Relaxed point defects in KCuHfTe3 (Cmcm)

Each is one defect in a periodic cell, named by the atoms that it adds and removes. Nearby atoms may have rearranged, and its site needn't be the most stable one. Unless it was free, the lattice is the bulk crystal's, which may come from another functional.

One Te vacancy (Cu8Hf8K8Te23, charge +2), relaxed in r2SCAN+rVV10:
47
Lattice="6.156 7.7072 0 4.104 0 10.8404 10.2601 -7.7072 0" pbc="T T T"
Hf 4.029 -0.061 0.183
Hf 6.257 7.671 0.178
Te 6.183 -2.011 0.479
Te 14.325 -1.973 0.495
Te 8.198 5.629 0.516
K 12.322 -3.801 2.631
Cu 2.014 -0.558 2.566
Cu 6.038 -0.588 2.588
Cu 14.423 -0.563 2.616
Te 8.126 0.978 2.633
K 8.242 -3.767 2.665
Te 12.398 1.053 2.688
K 6.154 3.839 2.694
K 10.26 3.805 2.67
Te 10.277 -6.651 2.784
Te 4.048 1.042 2.755
Cu 10.252 0.274 3.779
Te 6.121 -2.005 4.798
Te 10.31 -2.035 4.85
Te 14.425 -1.992 4.82
Te 8.211 5.77 4.805
Hf 8.114 -0.153 5.58
Hf 12.375 -0.111 5.577
Hf 4.063 -0.049 5.585
Hf 16.385 -0.033 5.564
Te 6.193 1.919 5.867
Te 10.286 1.896 5.926
Te 14.362 1.972 5.896
Te 12.313 -5.743 5.951
K 14.454 -3.872 7.892
Cu 14.338 0.485 7.935
K 8.165 3.878 7.89
Cu 10.278 0.446 8.028
Cu 6.133 0.506 7.991
K 10.206 -3.925 8.105
Cu 18.455 0.55 8.075
K 12.331 3.783 8.066
Te 8.176 -1.1 8.21
Te 10.25 6.636 8.213
Te 12.333 -1.14 8.255
Te 16.414 -1.044 8.274
Te 10.051 2.042 10.13
Te 12.548 -5.596 10.197
Te 6.178 1.901 10.221
Te 14.373 1.699 10.289
Hf 11.952 0.243 10.78
Hf 16.81 0.292 10.834

One K vacancy (Cu8Hf8K7Te24, charge -1), relaxed in r2SCAN+rVV10:
47
Lattice="6.156 7.7072 0 4.104 0 10.8404 10.2601 -7.7072 0" pbc="T T T"
Hf 12.248 -0.007 0.04
Hf 6.143 7.685 0.005
Te 10.268 -1.99 0.561
Te 14.409 -1.973 0.561
Te 6.148 -1.938 0.604
Te 8.267 5.753 0.586
Te 10.207 -6.647 2.706
K 8.115 -3.839 2.688
K 12.323 -3.839 2.709
Cu 10.228 -0.584 2.733
Cu 2.036 -0.482 2.717
Cu 14.255 -0.521 2.7
Te 4.121 1.088 2.686
Te 8.263 1.1 2.682
Te 12.227 1.08 2.711
K 6.28 3.885 2.719
Cu 6.213 -0.486 2.768
Te 6.163 -1.986 4.85
Te 14.409 -1.982 4.841
Te 8.284 5.733 4.821
Te 10.283 -2.013 4.873
Hf 8.13 -0.012 5.307
Hf 4.05 0.008 5.353
Hf 12.246 -0.011 5.397
Hf 16.395 -0.027 5.439
Te 12.338 -5.723 5.955
Te 10.294 1.93 5.984
Te 14.396 1.944 5.977
Te 6.199 1.965 5.977
K 14.38 -3.908 8.11
Te 12.306 -1.095 8.121
Te 16.415 -1.083 8.14
Te 8.203 -1.047 8.105
Cu 14.347 0.51 8.129
Cu 18.429 0.533 8.084
K 8.252 3.822 8.092
K 12.334 3.832 8.116
Te 10.261 6.673 8.117
K 10.261 -3.897 8.173
Cu 10.28 0.526 8.159
Cu 6.151 0.557 8.171
Te 12.355 -5.769 10.272
Te 14.399 1.944 10.273
Te 6.197 2.005 10.297
Te 10.314 1.99 10.28
Hf 8.151 0.003 10.772
Hf 12.231 -0.017 10.813

One Cu vacancy (Cu7Hf8K8Te24, charge -1), relaxed in r2SCAN+rVV10:
47
Lattice="6.156 7.7072 0 4.104 0 10.8404 10.2601 -7.7072 0" pbc="T T T"
Hf 8.188 -0.018 0.016
Hf 16.359 0.017 0.015
Hf 12.242 -0.019 0.074
Te 6.168 -1.96 0.566
Te 14.41 -1.977 0.552
Te 10.278 -1.942 0.589
Te 8.228 5.746 0.557
Te 10.24 -6.647 2.712
K 8.209 -3.842 2.689
K 12.316 -3.792 2.703
Cu 2.021 -0.529 2.714
Cu 6.156 -0.519 2.74
Cu 14.309 -0.519 2.688
Te 8.248 1.007 2.699
Te 12.254 1.031 2.719
Te 4.086 1.058 2.706
K 6.21 3.821 2.715
K 10.268 3.854 2.695
Te 10.281 -1.951 4.828
Te 14.416 -1.969 4.847
Te 6.165 -1.989 4.874
Te 8.244 5.738 4.86
Hf 4.045 0.004 5.416
Hf 8.162 -0.018 5.36
Hf 12.227 -0.038 5.403
Hf 16.356 0.009 5.465
Te 12.351 -5.722 5.959
Te 6.186 1.966 5.976
Te 10.288 1.963 5.989
Te 14.379 1.972 5.952
K 10.278 -3.849 8.063
Te 12.306 -1.055 8.136
Te 16.418 -1.057 8.137
Te 8.195 -1.05 8.125
Cu 6.13 0.547 8.141
Cu 14.36 0.53 8.09
Cu 18.457 0.541 8.089
K 8.228 3.816 8.122
K 12.328 3.82 8.131
Te 10.252 6.656 8.132
K 14.386 -3.849 8.177
Cu 10.241 0.54 8.153
Te 12.343 -5.744 10.267
Te 6.195 1.978 10.296
Te 10.313 1.969 10.303
Te 14.414 1.967 10.251
Hf 8.167 -0.003 10.817

One Hf vacancy (Cu8Hf7K8Te24, charge -4), loosely relaxed in r2SCAN+rVV10:
47
Lattice="6.156 7.7072 0 4.104 0 10.8404 10.2601 -7.7072 0" pbc="T T T"
Hf 8.223 -0.008 0.011
Hf 3.92 0.016 0.131
Te 6.162 -1.939 0.542
Te 14.221 -2.018 0.604
Te 10.235 -1.936 0.565
Te 8.315 5.664 0.591
Te 10.262 -6.746 2.588
K 8.212 -3.884 2.632
K 6.138 3.951 2.554
K 12.249 -3.928 2.651
Cu 2.119 -0.567 2.716
Cu 6.259 -0.538 2.691
Cu 10.267 -0.524 2.742
Te 12.332 1.034 2.708
Te 8.238 1.092 2.735
K 10.31 3.902 2.696
Cu 14.379 -0.59 2.786
Te 4.154 1.054 2.769
Te 6.134 -1.952 4.861
Te 10.196 -1.986 4.859
Te 14.299 -2.029 4.896
Te 8.168 5.721 4.882
Hf 16.438 0.027 5.158
Hf 12.353 -0.014 5.362
Hf 8.221 0.006 5.497
Hf 4.116 -0.024 5.648
Te 6.12 2.017 5.947
Te 12.243 -5.73 5.957
Te 10.225 2 5.963
Te 14.292 1.963 5.986
K 10.209 -3.9 8.148
Te 12.348 -1.091 8.113
Te 8.248 -1.043 8.145
Te 16.416 -1.047 8.057
Cu 10.347 0.527 8.055
Cu 6.243 0.586 8.065
Cu 18.487 0.563 8.129
Cu 14.354 0.54 8.166
K 8.264 3.926 8.228
K 12.276 3.887 8.208
Te 10.304 6.747 8.222
K 14.369 -3.966 8.267
Te 12.196 -5.671 10.25
Te 6.285 2.019 10.241
Te 10.279 1.899 10.268
Te 14.344 1.95 10.31
Hf 16.575 -0.017 10.702

One interstitial K atom (Cu8Hf8K9Te24, charge +1), loosely relaxed in r2SCAN+rVV10:
49
Lattice="6.156 7.7072 0 4.104 0 10.8404 10.2601 -7.7072 0" pbc="T T T"
Te 10.275 -1.9 0.584
Te 14.398 -1.898 0.55
Te 8.092 6.016 0.592
Te 6.142 -1.811 0.652
K 10.103 3.655 1.184
Te 10.231 -6.561 2.642
Te 12.28 1.152 2.63
K 12.29 -3.769 2.722
K 8.204 -3.731 2.683
Cu 14.318 -0.462 2.734
Te 4.129 1.19 2.659
Te 8.254 1.176 2.672
K 6.182 3.982 2.741
Cu 10.256 -0.462 2.76
Cu 2.09 -0.371 2.847
Cu 6.188 -0.394 2.847
K 10.336 3.66 4.018
Te 14.382 -1.967 4.814
Te 10.239 -1.932 4.848
Te 8.181 5.871 4.906
Te 6.216 -1.828 4.956
Hf 12.377 -0.022 5.296
Hf 8.247 0.097 5.321
Hf 16.387 0.128 5.286
Hf 4.106 0.172 5.282
Te 14.282 2.066 5.826
Te 12.282 -5.678 6.001
Te 6.197 2.045 6.004
Te 10.32 1.717 6.394
Cu 14.355 0.238 7.564
K 10.204 -3.853 7.988
Te 16.509 -1.077 8.046
K 14.392 -3.855 8.13
Te 12.305 -1.208 8.083
Te 8.181 -1.038 8.125
Te 10.283 6.79 8.057
Cu 6.221 0.645 8.233
Cu 18.469 0.632 8.237
K 8.264 3.877 8.175
K 12.271 3.916 8.162
Cu 10.317 0.318 8.589
Te 14.378 1.684 9.734
Te 12.224 -5.577 10.295
Te 6.16 2.133 10.311
Te 10.315 2.078 10.397
Hf 14.31 -7.516 10.651
Hf 12.342 -0.017 10.745
Hf 16.505 -0.028 10.742
Hf 8.201 0.132 10.714

One interstitial Cu atom (Cu9Hf8K8Te24, charge +1), loosely relaxed in r2SCAN+rVV10:
49
Lattice="6.156 7.7072 0 4.104 0 10.8404 10.2601 -7.7072 0" pbc="T T T"
Hf 4.03 0.036 0.181
Hf 16.421 0.017 0.159
Te 6.126 -2.021 0.512
Te 14.391 -1.971 0.493
Te 8.222 5.711 0.546
Te 10.295 -1.792 0.674
Cu 10.223 0.84 1.345
Cu 1.998 -0.492 2.605
Cu 6.099 -0.522 2.55
Cu 14.389 -0.54 2.587
K 12.328 -3.789 2.652
K 8.228 -3.737 2.718
K 6.162 3.928 2.692
Te 10.231 -6.597 2.765
Te 4.075 1.086 2.775
Te 8.132 1.087 2.782
Te 12.365 1.096 2.773
K 10.277 3.947 2.772
Cu 10.236 -0.602 3.179
Te 6.182 -1.888 4.822
Te 14.393 -1.939 4.813
Te 8.232 5.813 4.833
Te 10.291 -2.117 5.076
Hf 12.253 -0.055 5.508
Hf 16.368 0.007 5.498
Hf 4.081 0.024 5.597
Hf 8.203 -0.027 5.608
Te 6.201 2.003 5.936
Te 12.316 -5.702 5.974
Te 10.297 1.972 5.955
Te 14.359 1.964 5.977
Cu 14.38 0.439 8.017
Cu 6.133 0.534 8.009
K 12.297 3.923 7.997
K 10.306 -3.862 8.108
K 14.407 -3.884 8.09
Te 16.442 -1.106 8.146
Cu 10.312 0.539 8.082
Cu 18.41 0.573 8.099
K 8.24 3.819 8.055
Te 12.325 -1.106 8.18
Te 8.205 -1.025 8.221
Te 10.234 6.685 8.199
Te 14.412 2.052 10.044
Te 6.184 1.957 10.24
Te 12.398 -5.69 10.278
Te 10.261 2.009 10.253
Hf 16.522 0.08 10.743
Hf 12.1 -0.006 10.81

One interstitial Hf atom (Cu8Hf9K8Te24, charge +4), relaxed in r2SCAN+rVV10:
49
Lattice="6.156 7.7072 0 4.104 0 10.8404 10.2601 -7.7072 0" pbc="T T T"
Hf 3.964 -0.058 0.099
Te 10.189 -1.897 0.448
Te 6.047 -2.074 0.491
Te 14.278 -2.008 0.459
Te 8.112 5.656 0.504
K 12.29 -4.01 2.442
Hf 10.181 0.034 2.377
Cu 5.895 -0.68 2.61
Cu 1.93 -0.571 2.607
Cu 14.639 -0.643 2.562
Te 12.584 1.318 2.648
Te 10.242 -6.59 2.659
K 8.264 -3.644 2.687
Te 3.99 1.011 2.701
Te 7.762 1.189 2.684
K 5.977 3.988 2.686
K 10.16 3.977 2.743
Cu 12.441 -1.106 3.423
Te 10.28 -1.758 4.62
Te 6.145 -1.946 4.845
Te 8.15 5.758 4.816
Te 14.333 -1.905 4.904
Hf 16.497 0.061 5.314
Hf 4.052 -0.013 5.486
Hf 8.037 0.083 5.544
Hf 12.372 0.258 5.712
Te 12.295 -5.674 5.944
Te 6.058 2.04 5.889
Te 10.195 2.048 5.861
Te 14.417 2.055 6.074
Cu 6.079 0.517 7.941
Te 16.344 -1.033 8.018
Cu 10.235 0.576 7.984
K 8.118 3.86 8.021
K 14.341 -3.879 8.108
Te 12.227 -1.111 8.109
Te 8.17 -1.043 8.092
Cu 18.374 0.581 8.075
K 12.249 3.861 8.139
Te 10.179 6.65 8.115
K 10.189 -3.903 8.238
Cu 14.241 0.549 8.236
Te 12.333 -5.699 10.236
Te 6.116 1.898 10.163
Te 10.079 1.988 10.186
Te 14.255 1.828 10.5
Hf 16.557 0.032 10.559
Hf 11.937 0.017 10.695
Hf 10.255 7.673 10.833

Te in place of one K atom (Cu8Hf8K7Te25, charge +1), relaxed in r2SCAN+rVV10:
48
Lattice="6.156 7.7072 0 4.104 0 10.8404 10.2601 -7.7072 0" pbc="T T T"
Hf 10.246 -7.655 0.043
Hf 8.386 0.052 0.091
Hf 3.994 -0.062 0.196
Te 10.215 -2.056 0.52
Te 14.296 -1.912 0.575
Te 8.101 5.695 0.55
Te 5.893 -2.281 0.702
Cu 6.15 -0.557 2.514
Te 10.754 3.514 2.53
Cu 2.046 -0.509 2.631
Cu 10.251 -0.549 2.602
Te 10.336 -6.501 2.695
K 12.361 -3.741 2.74
Cu 14.724 -0.557 2.654
Te 8.201 1.022 2.741
Te 12.29 1.061 2.672
K 6.252 3.844 2.736
Te 4.116 1.08 2.754
K 8.177 -3.789 2.872
Te 6.178 -1.791 4.832
Te 14.318 -1.826 4.801
Te 8.29 5.784 4.8
Te 10.259 -1.907 4.855
Hf 16.509 0.007 5.343
Hf 4.149 0.054 5.554
Hf 8.219 0.052 5.604
Hf 12.212 0.053 5.588
Te 10.25 2.117 5.839
Te 12.311 -5.674 5.973
Te 6.164 2.075 5.986
Te 14.363 1.913 6.062
Cu 10.234 0.559 7.856
Te 16.424 -1.124 8.049
K 10.209 -3.855 8.065
K 14.328 -3.871 8.129
Cu 18.42 0.547 8.069
Cu 6.097 0.564 8.054
K 12.286 3.845 8.083
Te 12.223 -1.079 8.224
Te 8.191 -1.005 8.22
Cu 14.336 0.437 8.231
K 8.248 3.781 8.2
Te 10.229 6.657 8.164
Te 12.228 -5.738 10.241
Te 10.243 1.723 10.227
Te 6.142 1.949 10.267
Te 14.359 1.983 10.28
Hf 16.381 -0.028 10.635

Te in place of one K atom (Cu8Hf8K7Te25, charge -1), loosely relaxed in r2SCAN+rVV10:
48
Lattice="6.156 7.7072 0 4.104 0 10.8404 10.2601 -7.7072 0" pbc="T T T"
Hf 10.22 -7.637 0.076
Hf 4.073 0.083 0.17
Te 10.244 -2.015 0.549
Te 14.383 -1.933 0.54
Te 8.21 5.855 0.531
Te 6.136 -1.891 0.608
K 6.256 3.891 2.621
Te 10.205 -6.535 2.734
K 12.295 -3.725 2.671
Cu 5.708 -0.589 2.717
Cu 1.969 -0.444 2.671
Te 8.265 0.869 2.701
Te 12.334 0.959 2.659
Te 9.584 3.294 2.651
K 8.001 -3.818 2.759
Cu 10.393 -0.701 2.799
Cu 14.436 -0.573 2.759
Te 4.001 1.228 2.764
Te 8.297 5.841 4.833
Te 10.254 -2.084 4.944
Te 14.45 -2.036 4.867
Te 6.174 -1.848 4.857
Hf 12.31 -0.095 5.239
Hf 16.466 -0.022 5.366
Hf 4.117 0.08 5.536
Hf 8.294 -0.001 5.638
Te 10.336 1.937 5.887
Te 6.239 2.038 5.92
Te 12.304 -5.669 6.02
Te 14.345 1.821 6.109
Te 12.339 -1.158 8.048
Cu 10.318 0.491 8.009
Cu 6.193 0.593 8.025
Te 16.506 -1.105 8.089
Cu 18.518 0.567 8.129
K 8.293 3.811 8.085
K 12.329 3.826 8.05
K 10.218 -3.915 8.184
K 14.412 -3.896 8.152
Te 8.214 -1.044 8.234
Te 10.308 6.692 8.164
Cu 14.421 0.407 8.371
Te 6.183 2.018 10.231
Te 10.317 1.953 10.203
Te 12.274 -5.714 10.282
Te 14.358 1.98 10.397
Hf 12.329 -0.032 10.599
Hf 16.315 -0.035 10.734

Te in place of one K atom (Cu8Hf8K7Te25, charge -3), relaxed in r2SCAN+rVV10:
48
Lattice="6.156 7.7072 0 4.104 0 10.8404 10.2601 -7.7072 0" pbc="T T T"
Hf 12.195 -0.056 0.019
Hf 8.17 -0.078 0.12
Hf 4.18 0.108 0.118
Hf 16.42 0.025 0.162
Te 10.186 -2.117 0.547
Te 5.997 -2.004 0.464
Te 14.41 -2.012 0.508
Te 8.252 5.861 0.543
Cu 6.099 -0.492 2.489
K 12.335 -3.751 2.687
Cu 10.208 -0.717 2.704
Cu 14.555 -0.665 2.688
Cu 1.996 -0.385 2.654
Te 12.33 0.777 2.735
Te 8.232 0.977 2.725
Te 4.126 1.188 2.74
K 6.47 3.884 2.652
Te 10.189 -6.521 2.776
K 7.793 -3.878 2.758
Te 10.324 3.61 2.751
Te 6.095 -1.755 4.809
Te 8.332 5.87 4.812
Te 10.172 -2.089 4.897
Te 14.402 -2.004 4.893
Hf 16.45 -0.068 5.429
Hf 12.17 -0.082 5.476
Hf 8.259 0.05 5.545
Hf 4.119 0.125 5.579
Te 10.291 2.085 5.685
Te 6.202 2.11 5.933
Te 12.26 -5.645 6.003
Te 14.32 1.8 6.148
Cu 10.268 0.475 7.745
Cu 6.149 0.613 7.992
K 12.321 3.834 8.017
Te 16.453 -1.133 8.145
Cu 18.453 0.53 8.052
K 8.273 3.808 8.08
K 10.16 -3.945 8.198
K 14.338 -3.906 8.165
Te 12.253 -1.157 8.169
Te 8.179 -1.009 8.185
Te 10.288 6.706 8.179
Cu 14.356 0.386 8.441
Te 10.335 1.93 10.076
Te 6.145 1.991 10.24
Te 12.245 -5.802 10.283
Te 14.338 1.955 10.484

Te in place of one Cu atom (Cu7Hf8K8Te25, charge +3), loosely relaxed in r2SCAN+rVV10:
48
Lattice="6.156 7.7072 0 4.104 0 10.8404 10.2601 -7.7072 0" pbc="T T T"
Hf 4.007 -0.042 0.142
Te 6.077 -2.042 0.511
Te 14.392 -1.987 0.52
Te 10.274 -1.862 0.516
Te 8.194 5.673 0.556
Te 10.38 -6.563 2.684
K 12.339 -3.722 2.717
K 8.253 -3.628 2.745
Cu 5.618 -0.799 2.696
Cu 14.853 -0.741 2.734
Cu 2.06 -0.59 2.695
Te 10.3 -0.09 2.694
Te 7.61 0.922 2.685
Te 12.93 1.039 2.746
Te 3.991 1.13 2.725
K 10.24 3.691 2.713
K 6.13 3.942 2.668
Te 8.229 5.68 4.836
Te 6.088 -2.035 4.899
Te 14.406 -1.992 4.925
Te 10.29 -1.844 4.887
Hf 16.518 -0.043 5.265
Hf 4.063 -0.032 5.47
Hf 7.99 0.016 5.63
Hf 12.564 0.126 5.565
Te 10.24 1.906 5.841
Te 6.076 2.02 5.94
Te 12.301 -5.765 6.041
Te 14.49 2.024 6.081
Cu 6.138 0.512 8.013
Cu 10.278 0.502 8.01
K 8.185 3.833 8.013
K 14.402 -3.885 8.074
Te 12.313 -1.12 8.122
Te 16.436 -1.031 8.102
K 12.279 3.778 8.104
Te 10.258 6.617 8.136
Te 8.189 -1.098 8.155
Cu 14.317 0.542 8.234
Cu 18.507 0.549 8.245
K 10.245 -3.931 8.312
Te 6.166 1.929 10.205
Te 10.147 1.979 10.166
Te 12.435 -5.647 10.317
Te 14.337 1.898 10.441
Hf 16.642 0.078 10.63
Hf 12.048 0.062 10.706
Hf 4.154 -0.036 10.802

K in place of one Te atom (Cu8Hf8K9Te23, charge +1), loosely relaxed in r2SCAN+rVV10:
48
Lattice="6.156 7.7072 0 4.104 0 10.8404 10.2601 -7.7072 0" pbc="T T T"
K 10.402 -2.938 0.037
Hf 8.081 0.197 0.075
Hf 12.445 0.269 0.087
Hf 4.112 -0.031 0.183
Hf 16.429 -0.02 0.195
Te 6.263 -2.001 0.57
Te 14.231 -1.965 0.562
Te 8.187 5.692 0.573
Cu 10.261 -0.054 1.518
Cu 2.003 -0.515 2.629
Cu 14.362 -0.456 2.592
Cu 6.145 -0.551 2.652
K 6.158 3.84 2.695
K 10.246 3.864 2.737
Te 10.256 -6.604 2.811
Te 4.096 1.02 2.81
Te 8.226 0.999 2.824
Te 12.265 1.031 2.845
K 8.108 -3.862 2.884
K 12.432 -3.863 2.94
Te 10.288 -1.949 4.794
Te 14.397 -1.914 4.821
Te 6.133 -1.983 4.889
Te 8.178 5.773 4.851
Hf 4.12 -0.064 5.596
Hf 8.253 -0.122 5.586
Hf 12.284 -0.068 5.618
Hf 16.389 -0.026 5.609
Te 6.214 1.915 5.882
Te 12.278 -5.777 5.976
Te 10.259 1.924 6.04
Te 14.326 1.956 5.982
K 14.406 -3.922 7.66
Cu 6.135 0.51 8.007
K 8.178 3.846 8.04
K 10.247 -3.852 8.061
Cu 10.311 0.473 8.144
Cu 14.336 0.549 8.104
Cu 18.433 0.527 8.112
K 12.287 3.84 8.108
Te 8.2 -1.079 8.255
Te 12.369 -1.125 8.321
Te 16.376 -1.05 8.312
Te 10.241 6.65 8.252
Te 12.456 -5.637 10.232
Te 6.168 1.896 10.244
Te 10.154 2.014 10.262
Te 14.358 2.045 10.269

K in place of one Te atom (Cu8Hf8K9Te23, charge +3), relaxed in r2SCAN+rVV10:
48
Lattice="6.156 7.7072 0 4.104 0 10.8404 10.2601 -7.7072 0" pbc="T T T"
Hf 4.015 -0.079 0.18
Hf 6.244 7.662 0.16
K 10.381 -2.393 0.277
Te 6.217 -2.021 0.478
Te 14.256 -1.928 0.509
Te 8.171 5.633 0.526
Cu 2.015 -0.551 2.577
Cu 6.073 -0.638 2.603
Cu 14.478 -0.509 2.608
Te 8.13 0.954 2.621
Te 12.364 1.014 2.657
K 6.147 3.826 2.684
K 10.215 3.79 2.678
Te 10.301 -6.599 2.761
Te 4.089 0.988 2.758
K 8.081 -3.887 2.882
K 12.481 -3.93 2.896
Cu 10.256 0.263 3.782
Te 10.274 -2.063 4.805
Te 6.058 -2.019 4.837
Te 14.42 -1.953 4.8
Te 8.171 5.77 4.808
Hf 16.447 -0.012 5.504
Hf 8.158 -0.197 5.593
Hf 4.11 -0.056 5.586
Hf 12.414 -0.102 5.572
Te 6.192 1.891 5.845
Te 10.232 1.865 5.929
Te 14.314 1.969 5.911
Te 12.284 -5.741 5.963
K 14.473 -3.859 7.674
Cu 14.343 0.472 7.935
K 8.148 3.897 7.857
Cu 10.26 0.421 8.034
Cu 6.143 0.519 7.998
K 10.184 -3.923 8.085
Cu 18.526 0.592 8.113
K 12.29 3.765 8.067
Te 8.16 -1.123 8.225
Te 10.261 6.643 8.227
Te 12.335 -1.148 8.268
Te 16.454 -0.996 8.277
Te 9.982 2.067 10.108
Te 12.63 -5.481 10.181
Te 6.16 1.916 10.228
Te 14.348 1.674 10.296
Hf 11.878 0.296 10.775
Hf 16.867 0.428 10.788

K in place of one Te atom (Cu8Hf8K9Te23, charge +2, atomic moments summing to 0.6 μB), loosely relaxed in r2SCAN+rVV10:
48
Lattice="6.156 7.7072 0 4.104 0 10.8404 10.2601 -7.7072 0" pbc="T T T"
Hf 0.131 -0.012 0.112
Hf 3.918 -0.046 0.126
K 10.403 -2.384 0.247
Te 6.16 -2.041 0.502
Te 14.298 -1.945 0.527
Te 8.161 5.605 0.555
Cu 6.092 -0.641 2.623
Cu 2.016 -0.547 2.583
Cu 14.466 -0.504 2.624
Te 8.125 0.964 2.634
Te 4.096 0.989 2.748
Te 12.364 1.025 2.665
K 6.143 3.832 2.675
K 10.207 3.803 2.654
Te 10.297 -6.591 2.762
K 8.073 -3.881 2.856
K 12.49 -3.941 2.88
Cu 10.257 0.271 3.782
Te 10.265 -2.062 4.795
Te 6.049 -2.032 4.846
Te 14.408 -1.955 4.81
Te 8.161 5.766 4.811
Hf 4.113 -0.048 5.545
Hf 16.455 -0.005 5.478
Hf 8.153 -0.19 5.566
Hf 12.422 -0.087 5.561
Te 6.184 1.9 5.852
Te 10.221 1.871 5.937
Te 14.308 1.983 5.918
Te 12.276 -5.734 5.966
K 14.47 -3.859 7.689
Cu 14.347 0.464 7.924
K 8.16 3.9 7.889
Cu 10.256 0.425 8.041
Cu 6.157 0.546 8.022
K 10.18 -3.942 8.145
Cu 18.541 0.595 8.112
K 12.306 3.747 8.139
Te 12.328 -1.152 8.245
Te 8.155 -1.123 8.196
Te 10.281 6.651 8.195
Te 16.469 -0.995 8.263
Te 9.983 2.055 10.12
Te 12.644 -5.482 10.188
Te 6.156 1.998 10.215
Te 14.36 1.589 10.315
Hf 11.84 0.237 10.79
Hf 16.925 0.385 10.802

K in place of one Hf atom (Cu8Hf7K9Te24, charge -3), loosely relaxed in r2SCAN+rVV10:
48
Lattice="6.156 7.7072 0 4.104 0 10.8404 10.2601 -7.7072 0" pbc="T T T"
Hf 8.21 0.001 0.008
Hf 12.39 -0.025 0.006
Te 6.174 -1.928 0.535
Te 10.197 -1.959 0.562
Te 14.1 -2.117 0.684
Te 8.472 5.613 0.666
K 8.201 -3.876 2.591
K 6.151 3.975 2.586
Cu 6.232 -0.485 2.669
Cu 10.26 -0.52 2.697
Te 12.327 1.038 2.749
Te 4.158 1.117 2.666
Te 8.245 1.12 2.71
K 12.215 -3.92 2.788
Cu 14.344 -0.589 2.798
Cu 2.141 -0.495 2.756
K 10.352 3.843 2.785
Te 10.236 -6.664 2.893
Te 10.192 -1.96 4.841
Te 6.169 -1.949 4.783
Te 14.311 -2.026 4.938
Te 8.139 5.724 4.852
Hf 4.141 0.001 5.377
Hf 8.226 0.036 5.425
Hf 12.375 -0.043 5.428
Hf 16.471 0.007 5.444
Te 6.112 2.019 5.903
Te 12.291 -5.724 6.011
Te 10.233 1.974 5.993
Te 14.26 1.969 6.022
Te 10.321 6.649 7.926
K 10.16 -3.859 8.043
Cu 6.237 0.578 8.037
Te 8.235 -1.05 8.092
Te 12.326 -1.113 8.135
Cu 10.322 0.516 8.121
Cu 14.358 0.502 8.132
Cu 18.454 0.488 8.104
K 8.287 3.925 8.084
Te 16.4 -1.104 8.164
K 12.304 3.873 8.248
K 14.353 -3.973 8.251
Te 12.051 -5.619 10.184
Te 6.395 2.104 10.154
Te 10.313 1.947 10.266
Te 14.337 1.93 10.287
Hf 8.118 0.025 10.828
K 10.255 7.69 10.833

Cu in place of one Te atom (Cu9Hf8K8Te23, charge +1), loosely relaxed in r2SCAN+rVV10:
48
Lattice="6.156 7.7072 0 4.104 0 10.8404 10.2601 -7.7072 0" pbc="T T T"
Hf 12.582 0.178 0.139
Hf 16.481 -0.009 0.225
Hf 7.965 0.125 0.153
Hf 4.062 -0.027 0.258
Te 6.14 -2.035 0.581
Te 14.376 -1.997 0.56
Te 8.201 5.665 0.613
Cu 10.284 -0.243 1.545
K 12.194 -3.701 2.533
K 8.236 -3.77 2.655
Cu 6.06 -0.555 2.65
Cu 14.402 -0.572 2.667
Cu 2.003 -0.536 2.662
K 6.195 3.766 2.74
Te 10.247 -6.64 2.844
Te 8.276 0.855 2.838
Te 12.256 0.903 2.839
Te 4.046 1.067 2.843
K 10.254 3.768 2.763
Te 6.136 -2.006 4.872
Te 10.286 -2.013 4.888
Te 14.384 -2.042 4.874
Te 8.198 5.741 4.882
Hf 12.33 -0.165 5.63
Hf 4.141 -0.081 5.632
Hf 16.4 -0.078 5.573
Hf 8.259 -0.172 5.68
Te 6.211 1.895 5.924
Te 14.308 1.914 5.928
Te 12.285 -5.811 6.018
Te 10.287 1.845 6.038
K 14.43 -3.974 7.982
Cu 6.156 0.478 8.034
Cu 14.334 0.515 8.005
K 8.208 3.797 8.021
K 10.217 -3.945 8.076
K 12.283 3.8 8.109
Cu 10.303 0.448 8.182
Cu 18.425 0.552 8.185
Te 12.342 -1.205 8.342
Te 8.201 -1.122 8.308
Te 16.416 -1.117 8.313
Te 10.245 6.635 8.27
Cu 14.387 -0.939 10.085
Te 12.469 -5.633 10.31
Te 6.182 1.898 10.274
Te 14.363 1.945 10.256
Te 10.135 2.004 10.285

Cu in place of one Hf atom (Cu9Hf7K8Te24, charge -3), loosely relaxed in r2SCAN+rVV10:
48
Lattice="6.156 7.7072 0 4.104 0 10.8404 10.2601 -7.7072 0" pbc="T T T"
Hf 4 0.032 0.117
Te 14.167 -2.056 0.574
Te 6.159 -1.906 0.61
Te 10.194 -1.907 0.604
Te 8.383 5.585 0.618
Te 10.232 -6.83 2.498
K 6.091 3.966 2.576
K 8.21 -3.914 2.668
K 12.183 -3.918 2.7
Cu 2.129 -0.584 2.725
Te 12.304 1.009 2.67
Te 8.201 1.092 2.739
Cu 14.321 -0.642 2.772
Cu 6.192 -0.514 2.797
Cu 10.226 -0.526 2.842
Te 4.117 1.071 2.789
K 10.319 3.856 2.804
Te 14.272 -2.052 4.891
Te 6.107 -1.956 4.93
Te 10.158 -2.007 4.913
Te 8.177 5.723 4.895
Hf 16.406 0.016 5.107
Hf 12.323 -0.029 5.27
Hf 8.215 0.028 5.424
Hf 4.11 0.012 5.616
Te 12.187 -5.735 5.931
Te 14.28 1.918 5.98
Te 6.097 2.035 5.981
Te 10.229 1.972 5.992
Te 16.356 -1.061 8.016
Te 12.301 -1.092 8.096
Te 8.221 -0.999 8.148
Cu 6.213 0.634 8.115
Cu 18.365 0.589 8.12
K 8.259 3.94 8.146
K 10.152 -3.877 8.164
Cu 10.322 0.549 8.151
Cu 14.311 0.53 8.229
K 12.269 3.903 8.168
Te 10.21 6.775 8.249
K 14.315 -3.961 8.296
Te 12.148 -5.671 10.248
Te 10.286 1.957 10.312
Te 14.321 1.977 10.32
Te 6.354 2.162 10.299
Cu 5.274 -0.102 10.408
Hf 16.522 -0.036 10.644
Hf 12.313 0 10.736
